Relaxed structures from a DFT study of Al on Si's site next to interstitial C in Si (Fd-3m)

They can include metastable forms and reference structures, such as a clean host or a free molecule. Learned potentials proposed many of the starting structures, and made any amorphous part.

A periodic cell (AlCSi255, charge -1), relaxed in DD-r2SCAN (8.5% exact exchange):
257
Lattice="-10.8755 10.8755 10.8755 10.8755 -10.8755 10.8755 10.8755 10.8755 -10.8755" pbc="T T T"
Si 9.518 6.799 -6.794
Si 12.223 9.515 -6.823
Si 9.482 12.242 -6.835
Si 13.582 8.145 -5.474
Si 10.827 10.876 -5.499
Si 10.882 5.445 -5.43
Si 5.44 5.482 -5.377
Si 8.151 8.163 -5.441
Si 5.44 16.3 -5.401
Si 9.53 4.093 -4.053
Si 12.243 6.805 -4.076
Si 4.077 9.519 -4.078
Si 9.511 9.52 -4.093
Si 6.794 12.236 -4.08
Si 4.073 14.941 -4.056
Si 4.079 4.101 -4.043
Si 6.808 6.83 -4.04
Si 5.445 2.728 -2.703
Si 10.897 2.741 -2.694
Si 13.62 5.445 -2.728
Si 2.713 5.455 -2.699
Si 8.178 5.46 -2.694
Si 5.439 8.18 -2.699
Si 10.882 8.183 -2.728
Si 8.159 10.881 -2.725
Si 5.435 13.585 -2.708
Si 2.704 16.301 -2.705
Si 4.079 1.366 -1.352
Si 9.53 1.374 -1.351
Si 14.965 1.369 -1.35
Si 20.389 1.355 -1.353
Si 1.349 4.092 -1.35
Si 6.811 4.092 -1.351
Si 6.806 9.528 -1.35
Si 4.073 12.226 -1.354
Si 6.792 14.952 -1.353
Si 4.069 17.667 -1.354
Si 1.353 20.383 -1.354
Si 12.257 4.113 -1.346
Si 4.077 6.813 -1.348
Si 9.55 6.82 -1.347
Si 5.446 0.009 0.003
Si 10.887 0.006 0.002
Si 16.31 0.001 0.003
Si 2.715 2.728 0
Si 13.606 2.736 0.005
Si 8.19 2.753 0.007
Si 5.444 5.45 0.002
Si 10.966 5.529 0.032
Si 2.711 8.17 0.002
Si 8.173 8.169 0.005
Si 5.438 10.873 0.003
Si 2.707 13.584 0
Si 5.431 16.31 0
Si 2.707 19.021 0.004
Si 14.957 -1.361 1.362
Si 1.353 1.363 1.352
Si 6.816 1.379 1.351
Si 12.245 1.371 1.358
Si 17.659 1.368 1.354
Si 4.078 4.09 1.354
Si 9.568 4.131 1.35
Si 14.96 4.103 1.361
Si 1.345 6.817 1.355
Si 6.808 6.808 1.358
Si 12.366 6.929 1.371
Si 4.076 9.52 1.362
Si 9.54 9.523 1.361
Si 1.347 12.232 1.365
Si 6.805 12.222 1.354
Si 4.073 14.942 1.352
Si 1.337 17.651 1.353
Si 2.714 0.002 2.705
Si 8.165 0.005 2.707
Si 13.599 0.005 2.716
Si 19.008 -0.001 2.698
Si -0.009 2.727 2.706
Si 5.442 2.728 2.707
Si 10.887 2.735 2.715
Si 16.307 2.732 2.72
Si 2.714 5.458 2.701
Si 8.172 5.45 2.715
Si 13.598 5.46 2.73
Si -0.021 8.17 2.717
Si 5.442 8.162 2.716
Si 10.897 8.16 2.73
Si 2.712 10.872 2.721
Si 8.169 10.87 2.72
Si -0.003 13.591 2.736
Si 5.436 13.571 2.698
Si -2.723 16.311 2.736
Si 2.713 16.304 2.707
Si -0.01 19.027 2.707
Si -2.637 10.892 2.838
Si 6.803 14.92 4.041
Si 14.956 -4.085 4.086
Si 6.803 -1.36 4.055
Si 12.243 -1.36 4.069
Si 17.665 -1.36 4.074
Si 4.077 1.366 4.055
Si 9.524 1.367 4.064
Si 14.95 1.367 4.081
Si -4.085 4.087 4.084
Si 1.353 4.101 4.05
Si 6.804 4.087 4.064
Si 12.244 4.087 4.081
Si -1.365 6.806 4.087
Si 4.077 6.806 4.069
Si 9.524 6.807 4.081
Si 14.954 6.774 4.13
Si -4.038 9.507 4.137
Si 1.352 9.519 4.086
Si 6.804 9.513 4.081
Si 12.211 9.517 4.13
Si 4.077 12.228 4.074
Si 1.36 14.956 4.082
Si 4.077 17.661 4.053
Si -1.295 12.246 4.167
Si -4.067 15.018 4.166
Si 8.18 -2.726 5.391
Si 13.594 -2.719 5.437
Si 5.43 -0.007 5.406
Si 10.882 0.002 5.421
Si 16.309 0.003 5.436
Si -2.724 2.723 5.434
Si 2.711 2.743 5.391
Si 8.158 2.721 5.421
Si 13.587 2.72 5.447
Si -0.001 5.443 5.434
Si 5.439 5.445 5.421
Si 10.873 5.436 5.442
Si 2.718 8.157 5.437
Si 8.157 8.15 5.447
Si 5.44 10.872 5.436
Si 2.724 13.589 5.435
Si 5.437 16.265 5.376
Si -2.698 8.153 5.488
Si -5.435 10.879 5.457
Si 0.044 10.879 5.499
Si 10.862 10.878 5.475
Si -2.703 13.611 5.475
Si 6.833 -4.147 6.678
Si 4.063 -1.374 6.745
Si 1.29 1.396 6.678
Si 12.231 -4.074 6.8
Si 9.523 -1.363 6.769
Si 6.79 1.353 6.759
Si 12.222 1.359 6.802
Si -1.362 4.084 6.795
Si 4.074 4.086 6.769
Si 9.509 4.072 6.798
Si -4.074 6.792 6.824
Si 1.363 6.794 6.8
Si 6.796 6.785 6.802
Si 12.229 6.792 6.81
Si -6.795 9.519 6.814
Si -1.338 9.518 6.833
Si 4.08 9.515 6.798
Si 9.502 9.511 6.819
Si -4.073 12.241 6.813
Si 1.392 12.247 6.836
Si 6.798 12.233 6.795
Si 4.081 14.95 6.782
Si 5.451 -2.84 7.981
Si 2.597 0.014 7.981
Si 8.156 -5.438 8.141
Si 8.148 -0.009 8.11
Si -0.001 2.719 8.141
Si 5.428 2.711 8.109
Si 10.869 -8.152 8.17
Si 10.866 -2.714 8.154
Si 13.587 0 8.155
Si 10.842 2.699 8.169
Si -2.715 5.432 8.17
Si 2.724 5.429 8.154
Si 8.136 5.405 8.169
Si 10.863 8.142 8.17
Si -5.44 8.155 8.172
Si 0.017 8.151 8.176
Si 5.437 8.15 8.155
Si -8.159 10.874 8.172
Si -2.71 10.884 8.173
Si 2.741 10.877 8.177
Si 8.146 10.874 8.168
Si 5.442 13.597 8.151
Si 6.799 -1.509 9.311
Si 3.928 1.362 9.311
Si 6.813 -6.807 9.51
Si 4.145 -4.086 9.46
Si 9.493 -4.059 9.517
Si 12.224 -1.353 9.515
Si 1.351 -1.292 9.46
Si 9.467 1.337 9.532
Si -1.37 1.375 9.51
Si 6.774 4.03 9.532
Si 1.378 4.056 9.517
Si 12.211 4.061 9.522
Si -1.347 6.787 9.525
Si 4.084 6.787 9.515
Si 9.498 6.774 9.522
Si -4.073 9.517 9.523
Si 1.375 9.516 9.527
Si 6.788 9.512 9.521
Si 5.132 -0.305 10.368
Si 5.455 -5.443 10.849
Al 2.968 -2.469 10.836
Si -0.006 0.018 10.849
Si 8.16 -8.16 10.875
Si 10.859 -5.421 10.874
Si 8.118 -2.694 10.873
Si 10.859 -0.001 10.879
Si 8.065 2.628 10.932
Si -2.723 2.722 10.875
Si 2.743 2.681 10.873
Si 0.017 5.422 10.874
Si 5.436 5.422 10.879
Si 10.837 5.4 10.889
Si 2.732 8.149 10.877
Si 8.146 8.146 10.876
Si -2.71 8.153 10.876
Si 10.871 10.87 10.875
C 5.579 0.142 12
Si 9.507 -6.787 12.233
Si 6.786 -4.077 12.231
Si 9.486 -1.335 12.244
Si 1.36 1.349 12.231
Si 4.102 4.049 12.244
Si 9.465 4.027 12.248
Si -1.35 4.07 12.233
Si -4.075 6.792 12.228
Si 1.378 6.784 12.231
Si 6.793 6.785 12.241
Si -6.799 9.515 12.228
Si -1.348 9.517 12.229
Si 9.504 9.511 12.228
Si 6.785 1.348 12.496
Si 4.375 -1.062 12.558
Si 8.15 -5.426 13.597
Si 0.011 2.713 13.597
Si -2.712 5.43 13.582
Si 2.732 5.417 13.592
Si -5.437 8.153 13.58
Si 0.02 8.152 13.576
Si 5.434 8.15 13.597
Si 5.48 -2.771 13.685
Si 2.666 0.043 13.685
Si 5.454 2.801 13.713
Si -1.338 6.792 14.926
Si -1.351 1.354 14.959
Si 4.068 1.4 15.012
Si 1.368 4.073 14.963
Si 2.718 -2.719 16.34
Si -2.715 2.715 16.309
Si 0.004 5.438 16.309
Si 2.715 2.74 16.364
Si 1.354 1.365 17.7
Si -1.355 4.077 17.67

A periodic cell (AlCSi255, net moment 1 μB), relaxed in r2SCAN:
257
Lattice="-10.8885 10.8885 10.8885 10.8885 -10.8885 10.8885 10.8885 10.8885 -10.8885" pbc="T T T"
Si 10.877 8.169 -8.164
Si 8.187 10.91 -8.172
Si 9.488 6.832 -6.807
Si 12.243 9.525 -6.8
Si 6.802 14.966 -6.8
Si 6.983 9.706 -6.568
Si 10.861 5.46 -5.452
Si 13.605 8.165 -5.44
Si 5.442 16.328 -5.44
Si 5.431 5.376 -5.336
Si 8.234 8.179 -5.336
Si 5.456 10.957 -5.336
Si 9.52 4.09 -4.081
Si 12.239 6.805 -4.081
Si 4.082 14.962 -4.081
Si 4.073 4.028 -4.006
Si 6.804 6.806 -4.047
Si 4.083 9.527 -4.047
Si 9.582 9.537 -4.006
Si 6.814 12.305 -4.006
Si 5.447 2.685 -2.673
Si 10.886 2.724 -2.725
Si 2.712 5.435 -2.689
Si 8.17 5.44 -2.701
Si 13.606 5.44 -2.725
Si 5.443 8.166 -2.691
Si 10.925 8.162 -2.673
Si 2.717 10.893 -2.701
Si 8.174 10.898 -2.689
Si 5.439 13.648 -2.673
Si 9.536 1.359 -1.357
Si 12.251 4.073 -1.357
Si 17.69 4.08 -1.367
Si 14.97 6.802 -1.363
Si 4.079 17.693 -1.363
Si 4.08 1.334 -1.332
Si 1.352 4.075 -1.341
Si 6.81 4.074 -1.342
Si 4.079 6.802 -1.34
Si 9.535 6.8 -1.342
Si 1.351 9.533 -1.342
Si 6.808 9.531 -1.34
Si 4.077 12.258 -1.342
Si 2.719 2.712 0.012
Si 8.177 2.712 0.009
Si 13.619 2.706 -0.001
Si 19.052 2.716 -0.006
Si -0.011 5.442 0.012
Si 5.446 5.439 0.012
Si 10.898 5.433 0.009
Si 16.329 5.438 -0.003
Si 2.716 8.169 0.012
Si 8.171 8.163 0.012
Si -0.011 10.9 0.009
Si 5.44 10.894 0.012
Si 2.71 13.621 0.009
Si 2.715 19.052 -0.003
Si 12.337 1.273 1.37
Si 1.354 1.354 1.364
Si 6.811 1.351 1.365
Si 17.687 1.356 1.353
Si 9.564 4.046 1.369
Si 4.082 4.077 1.367
Si 14.975 4.072 1.36
Si 1.354 6.806 1.367
Si 6.815 6.795 1.368
Si 12.259 6.799 1.365
Si 4.072 9.538 1.368
Si 9.533 9.527 1.367
Si 1.323 12.287 1.369
Si 6.804 12.256 1.367
Si 4.076 14.982 1.365
Si 1.349 17.698 1.36
Si 5.443 -2.722 2.727
Si 10.898 -2.725 2.724
Si 13.761 -0.151 2.691
Si 2.716 -0.01 2.72
Si 8.176 -0.008 2.723
Si 0.006 2.729 2.724
Si 5.447 2.713 2.721
Si 10.945 2.664 2.715
Si 16.335 2.712 2.724
Si 2.723 5.446 2.721
Si 8.188 5.422 2.718
Si 13.618 5.434 2.723
Si -0.01 8.17 2.721
Si 5.443 8.166 2.719
Si 10.897 8.163 2.721
Si 2.699 10.911 2.718
Si 8.164 10.887 2.721
Si 5.44 13.62 2.721
Si -0.058 13.668 2.715
Si 2.711 16.341 2.723
Al 16.333 -2.722 3.441
Si 4.077 -4.077 4.082
Si 9.533 -4.08 4.088
Si 6.809 -1.367 4.082
Si 12.287 -1.388 4.081
Si 4.081 1.349 4.074
Si 9.549 1.344 4.08
Si 14.998 1.323 4.081
Si -1.349 1.374 4.085
Si 1.364 4.087 4.078
Si 6.814 4.073 4.076
Si 12.266 4.061 4.08
Si -1.374 6.804 4.074
Si 4.084 6.807 4.077
Si 9.537 6.796 4.076
Si 1.35 9.537 4.076
Si 6.803 9.526 4.077
Si 9.523 12.246 4.078
Si -1.379 12.272 4.08
Si 4.073 12.26 4.076
Si 1.338 14.989 4.08
Si 14.793 -4.262 4.32
Si 5.444 -5.432 5.435
Si 8.17 -2.721 5.449
Si 5.443 -0.012 5.435
Si 10.914 -0.016 5.436
Si 2.719 2.711 5.429
Si 8.179 2.71 5.432
Si 13.626 2.695 5.436
Si -0.012 5.442 5.429
Si 5.448 5.439 5.429
Si 10.9 5.431 5.432
Si -2.735 8.166 5.435
Si 2.716 8.171 5.429
Si 8.171 8.161 5.429
Si -5.444 10.894 5.449
Si -0.014 10.902 5.432
Si 5.438 10.894 5.429
Si -2.739 13.637 5.436
Si 2.708 13.623 5.432
Si 10.887 -5.443 5.454
Si -0.001 -0.001 5.454
Si -2.724 2.722 5.454
Si 13.542 -2.735 5.552
Si 9.524 -6.806 6.806
Si 6.805 -4.081 6.806
Si 4.082 -1.363 6.806
Si 9.536 -1.361 6.808
Si 6.81 1.345 6.784
Si 1.363 1.361 6.806
Si 12.255 1.355 6.807
Si -1.362 4.086 6.806
Si 4.083 4.069 6.775
Si 9.534 4.076 6.792
Si -4.086 6.805 6.806
Si 1.346 6.806 6.775
Si 6.808 6.802 6.787
Si 12.265 6.8 6.784
Si -6.804 9.528 6.806
Si -1.378 9.533 6.784
Si 4.079 9.531 6.787
Si 9.541 9.527 6.775
Si -4.084 12.259 6.808
Si 1.353 12.257 6.792
Si 6.804 12.264 6.775
Si 4.077 14.988 6.784
Si 12.194 -4.092 6.883
Si 5.441 2.7 8.129
Si 2.704 5.427 8.112
Si 8.171 5.439 8.143
Si -0.023 8.164 8.129
Si 5.443 8.166 8.139
Si 10.91 8.169 8.129
Si 2.716 10.894 8.143
Si 8.183 10.906 8.112
Si 5.446 13.633 8.129
Si 10.888 -8.166 8.167
Si 8.163 -5.444 8.169
Si 5.443 -2.722 8.167
Si 10.85 -2.718 8.216
Si 2.724 0 8.169
Si 8.169 0.004 8.164
Si -0.002 2.722 8.167
Si 10.889 2.72 8.163
Si -2.723 5.447 8.169
Si 13.606 5.44 8.164
Si -5.445 8.166 8.167
Si -8.167 10.886 8.169
Si -2.719 10.893 8.164
Si 6.805 -1.358 9.525
Si -1.353 1.37 9.547
Si 4.086 1.364 9.522
Si 9.524 1.371 9.532
Si 6.808 4.048 9.474
Si 1.363 4.087 9.516
Si 12.239 4.086 9.532
Si -1.359 6.809 9.522
Si 4.058 6.781 9.455
Si 9.561 6.802 9.474
Si -4.081 9.528 9.525
Si 1.325 9.531 9.474
Si 12.246 9.524 9.522
Si 6.829 9.552 9.455
Si 9.523 12.246 9.516
Si 4.079 12.285 9.474
Si 9.5 -4.086 9.557
Si 1.387 -1.358 9.557
Si -4.081 4.11 9.557
Si 5.409 5.389 10.784
Si 2.666 8.133 10.784
Si 8.221 8.2 10.784
Si 5.477 10.944 10.784
Si 2.74 -2.725 10.905
Si 8.147 -2.719 10.904
Si 0.009 0.003 10.9
Si 5.446 0.006 10.885
Si -2.72 2.732 10.9
Si 2.723 2.728 10.883
Si 8.156 2.738 10.887
Si 0.005 5.446 10.883
Si -5.448 5.463 10.905
Si 10.872 5.454 10.887
Si -2.717 8.17 10.885
Si -5.442 10.87 10.904
Si 0.015 10.879 10.887
Si 10.881 10.887 10.883
Si 6.683 6.926 11.991
Si 4.203 9.406 11.992
Si 6.8 1.372 12.248
Si 4.089 4.088 12.242
Si 1.365 6.812 12.242
Si -1.351 9.523 12.248
Si 9.521 9.521 12.242
Si 9.519 -6.812 12.253
Si 6.792 -4.087 12.254
Si 4.095 -1.357 12.254
Si 9.517 -1.355 12.254
Si 1.368 1.368 12.253
Si -1.355 4.091 12.253
Si 9.439 4.171 12.259
Si -4.08 6.818 12.254
Si -6.81 9.515 12.254
C 5.444 8.167 12.454
Si 8.155 -5.45 13.608
Si 5.443 -2.722 13.615
Si 2.732 0.006 13.609
Si 8.157 0.01 13.611
Si -0.008 2.715 13.612
Si 5.44 2.732 13.613
Si 2.7 5.423 13.605
Si -2.717 5.455 13.608
Si 8.014 5.596 13.579
Si 4.088 -4.088 14.97
Si 1.372 -1.36 14.963
Si 6.799 -1.356 14.97
Si 4.085 1.367 14.977
Si -4.083 4.096 14.963
Si 1.347 4.07 14.973
Si 6.777 4.122 14.97
Si 2.733 -2.722 16.323
Si 0.011 0.002 16.317
Si -2.721 2.734 16.317
Si 2.723 2.722 16.342
Si 1.36 1.359 17.695

A periodic cell (AlCSi255, charge -1), relaxed in r2SCAN:
257
Lattice="-10.8885 10.8885 10.8885 10.8885 -10.8885 10.8885 10.8885 10.8885 -10.8885" pbc="T T T"
Si 9.529 6.807 -6.802
Si 12.238 9.526 -6.831
Si 9.493 12.256 -6.843
Si 13.599 8.155 -5.481
Si 10.84 10.889 -5.506
Si 5.447 5.488 -5.383
Si 10.895 5.451 -5.436
Si 8.16 8.172 -5.447
Si 5.446 16.319 -5.407
Si 9.542 4.098 -4.058
Si 12.257 6.814 -4.08
Si 4.082 9.53 -4.082
Si 9.523 9.531 -4.098
Si 6.802 12.251 -4.085
Si 4.078 14.958 -4.061
Si 4.084 4.106 -4.048
Si 6.816 6.838 -4.045
Si 5.452 2.731 -2.706
Si 10.91 2.745 -2.698
Si 2.716 5.462 -2.703
Si 8.188 5.466 -2.698
Si 13.636 5.452 -2.73
Si 5.446 8.189 -2.702
Si 10.896 8.193 -2.73
Si 8.168 10.894 -2.728
Si 5.442 13.601 -2.711
Si 2.707 16.32 -2.708
Si 4.084 1.367 -1.354
Si 9.541 1.375 -1.353
Si 14.983 1.37 -1.352
Si 20.413 1.357 -1.355
Si 1.35 4.097 -1.352
Si 6.819 4.098 -1.353
Si 6.814 9.539 -1.352
Si 4.078 12.241 -1.356
Si 6.8 14.97 -1.355
Si 4.073 17.688 -1.355
Si 1.354 20.407 -1.355
Si 12.272 4.118 -1.348
Si 4.082 6.821 -1.35
Si 9.562 6.828 -1.348
Si 5.452 0.009 0.003
Si 10.9 0.007 0.002
Si 16.33 0.001 0.003
Si 2.718 2.731 0
Si 13.623 2.739 0.005
Si 8.2 2.756 0.007
Si 5.45 5.457 0.002
Si 10.979 5.536 0.031
Si 2.714 8.18 0.001
Si 8.183 8.179 0.005
Si 5.445 10.886 0.003
Si 2.711 13.6 0
Si 5.438 16.329 0
Si 2.71 19.044 0.004
Si 14.974 -1.363 1.364
Si 1.355 1.365 1.354
Si 6.824 1.381 1.353
Si 12.26 1.372 1.36
Si 17.68 1.369 1.356
Si 4.083 4.095 1.355
Si 9.58 4.136 1.352
Si 14.978 4.108 1.362
Si 1.347 6.825 1.357
Si 6.816 6.816 1.36
Si 12.381 6.937 1.372
Si 4.081 9.531 1.364
Si 9.552 9.534 1.362
Si 1.348 12.246 1.367
Si 6.813 12.237 1.356
Si 4.078 14.96 1.354
Si 1.339 17.672 1.355
Si 2.718 0.002 2.708
Si 8.175 0.005 2.71
Si 13.615 0.004 2.719
Si 19.031 -0.001 2.701
Si -0.009 2.73 2.709
Si 5.449 2.731 2.71
Si 10.9 2.738 2.718
Si 16.326 2.735 2.723
Si 2.717 5.465 2.704
Si 8.182 5.457 2.718
Si 13.614 5.466 2.733
Si -0.021 8.18 2.72
Si 5.448 8.172 2.719
Si 10.91 8.17 2.733
Si 2.715 10.885 2.724
Si 8.178 10.883 2.723
Si -0.003 13.607 2.74
Si 5.443 13.587 2.701
Si -2.726 16.331 2.74
Si 2.716 16.323 2.711
Si -0.01 19.05 2.711
Si -2.641 10.904 2.84
Si 6.811 14.938 4.046
Si 14.974 -4.09 4.091
Si 6.811 -1.362 4.06
Si 12.257 -1.361 4.074
Si 17.686 -1.362 4.079
Si 4.082 1.367 4.06
Si 9.535 1.368 4.068
Si 14.968 1.368 4.086
Si -4.089 4.092 4.089
Si 1.355 4.106 4.055
Si 6.812 4.092 4.068
Si 12.259 4.092 4.086
Si -1.367 6.814 4.092
Si 4.082 6.814 4.074
Si 9.535 6.815 4.086
Si 14.972 6.782 4.135
Si -4.043 9.518 4.142
Si 1.353 9.531 4.091
Si 6.812 9.525 4.086
Si 12.225 9.528 4.135
Si 4.082 12.242 4.079
Si 1.362 14.974 4.087
Si 4.082 17.682 4.058
Si -1.298 12.261 4.171
Si -4.072 15.036 4.171
Si 8.19 -2.729 5.397
Si 13.61 -2.723 5.443
Si 5.437 -0.007 5.412
Si 10.895 0.002 5.428
Si 16.329 0.003 5.442
Si -2.727 2.726 5.44
Si 2.714 2.747 5.397
Si 8.168 2.725 5.427
Si -0.001 5.449 5.44
Si 10.886 5.443 5.449
Si 5.445 5.451 5.428
Si 2.721 8.167 5.443
Si 5.447 10.885 5.442
Si 2.728 13.605 5.441
Si 5.444 16.285 5.383
Si 13.604 2.723 5.454
Si -2.701 8.162 5.495
Si 8.167 8.16 5.454
Si -5.442 10.892 5.464
Si 0.043 10.892 5.505
Si 10.874 10.891 5.482
Si -2.706 13.627 5.482
Si 6.842 -4.152 6.686
Si 1.292 1.398 6.686
Si 12.246 -4.079 6.808
Si 4.068 -1.375 6.753
Si 9.534 -1.365 6.777
Si 6.799 1.355 6.767
Si 12.237 1.36 6.81
Si -1.363 4.089 6.803
Si 4.079 4.09 6.777
Si 9.52 4.077 6.806
Si -4.079 6.8 6.833
Si 1.365 6.802 6.808
Si 6.804 6.793 6.81
Si 12.243 6.8 6.818
Si -6.803 9.531 6.823
Si -1.339 9.529 6.841
Si 4.085 9.526 6.806
Si 9.513 9.523 6.827
Si 6.806 12.247 6.804
Si -4.078 12.256 6.821
Si 1.393 12.261 6.843
Si 4.086 14.968 6.791
Si 5.458 -2.843 7.991
Si 2.6 0.015 7.991
Si 8.158 -0.008 8.119
Si 5.435 2.715 8.119
Si 10.882 -8.162 8.18
Si 8.166 -5.445 8.151
Si 10.879 -2.717 8.164
Si 13.603 0 8.165
Si -0.001 2.723 8.151
Si 10.855 2.702 8.178
Si -2.719 5.439 8.18
Si 2.727 5.436 8.164
Si 8.146 5.412 8.178
Si -5.446 8.165 8.181
Si 0.017 8.161 8.186
Si 5.443 8.16 8.165
Si 10.875 8.152 8.18
Si -8.168 10.887 8.181
Si -2.713 10.897 8.183
Si 2.744 10.891 8.186
Si 8.156 10.887 8.178
Si 5.449 13.613 8.16
Si 6.809 -1.511 9.322
Si 3.933 1.365 9.322
Si 6.821 -6.815 9.522
Si 4.15 -4.09 9.472
Si 9.504 -4.065 9.528
Si 12.239 -1.355 9.526
Si 1.353 -1.294 9.472
Si 9.479 1.339 9.543
Si -1.371 1.377 9.522
Si 6.783 4.035 9.543
Si 1.379 4.06 9.528
Si 12.225 4.065 9.534
Si -1.348 6.795 9.537
Si 4.089 6.795 9.526
Si 9.509 6.782 9.534
Si -4.078 9.529 9.535
Si 1.377 9.527 9.539
Si 6.796 9.523 9.533
Si 5.135 -0.309 10.377
Si 8.169 -8.17 10.888
Si 5.461 -5.45 10.862
Si 10.872 -5.427 10.887
Si 8.129 -2.697 10.886
Al 2.974 -2.47 10.85
Si -0.006 0.018 10.862
Si 10.872 -0.001 10.892
Si 8.074 2.631 10.944
Si -2.726 2.726 10.888
Si 2.746 2.685 10.886
Si 0.017 5.428 10.887
Si 5.443 5.429 10.892
Si 10.85 5.407 10.902
Si -2.713 8.163 10.889
Si 2.735 8.159 10.89
Si 8.155 8.155 10.889
Si 10.884 10.883 10.889
C 5.584 0.141 12.014
Si 9.518 -6.795 12.247
Si 6.795 -4.082 12.245
Si 1.361 1.351 12.245
Si -1.352 4.074 12.247
Si -4.08 6.8 12.242
Si 1.38 6.792 12.245
Si -6.807 9.527 12.242
Si -1.35 9.528 12.244
Si 9.515 9.523 12.242
Si 9.498 -1.337 12.258
Si 9.476 4.032 12.262
Si 4.107 4.054 12.258
Si 6.801 6.793 12.255
Si 6.793 1.349 12.51
Si 4.378 -1.066 12.574
Si 8.16 -5.433 13.613
Si 0.011 2.717 13.613
Si -2.715 5.436 13.598
Si 2.735 5.424 13.608
Si -5.443 8.162 13.597
Si 0.02 8.162 13.592
Si 5.44 8.16 13.613
Si 5.488 -2.775 13.701
Si 2.669 0.044 13.701
Si 5.459 2.804 13.729
Si -1.339 6.8 14.943
Si -1.353 1.355 14.977
Si 4.073 1.402 15.031
Si 1.369 4.078 14.98
Si -2.719 2.718 16.328
Si 0.004 5.444 16.329
Si 2.721 -2.722 16.359
Si 2.718 2.744 16.383
Si 1.355 1.366 17.721
Si -1.356 4.081 17.691
